Relaxed structures from a DFT study of the gas-phase abstraction Zn(C2H5)2 + Cl → Zn(C2H4)(C2H5) + HCl

They can include metastable forms and fragments. Learned potentials proposed many of the starting structures.

A free molecule (4 C, 9 H and 1 Zn atoms, doublet), relaxed in ωB97X-D3(BJ):
14
pbc="F F F"
Zn -0.021 -0.354 -0.072
C -0.429 -2.26 -0.431
H 0.123 -2.916 0.259
H -0.212 -2.519 -1.478
C -1.847 -2.073 -0.116
H -2.574 -1.82 -0.894
H -2.228 -2.225 0.899
C 0.196 1.547 0.32
H -0.16 1.726 1.35
H -0.498 2.111 -0.329
C 1.625 2.088 0.156
H 1.997 1.959 -0.874
H 2.338 1.571 0.82
H 1.691 3.165 0.39

The reactants' complex (4 C, 1 Cl, 10 H and 1 Zn atoms, doublet), relaxed in ωB97X-D3(BJ):
16
pbc="F F F"
Zn 1.38 -0.262 0.808
C -0.946 0.42 1.366
H -1.029 1.292 0.707
H -0.715 0.621 2.418
C -1.659 -0.842 1.008
H -1.288 -1.697 1.595
H -2.742 -0.744 1.224
H -1.573 -1.076 -0.065
C 1.588 0.616 -0.929
H 2.567 0.305 -1.333
H 1.667 1.702 -0.744
C 0.479 0.331 -1.948
H 0.391 -0.745 -2.173
H 0.661 0.847 -2.907
H -0.508 0.667 -1.589
Cl 1.727 -1.435 2.561
